Relaxed structures: Ge2CO2

In Ge2CO2, every Ge atom was replaced by Si, Ti, Sn or Pb. Each began in the structure of Ge2CO2, and the atoms and the lattice relaxed within its symmetry.

Pb2CO2 (I-4m2), unstable to distortion according to a learned potential, relaxed in PBE+D3(BJ) (VASP) (doubtful):
{"group": "I-4m2", "cell": {"a": 3.69, "c": 12.148}, "sites": [["C", "2b", 0, 0, 0.5], ["O", "4e", 0, 0, 0.1991], ["Pb", "4f", 0, 0.5, 0.1096]]}
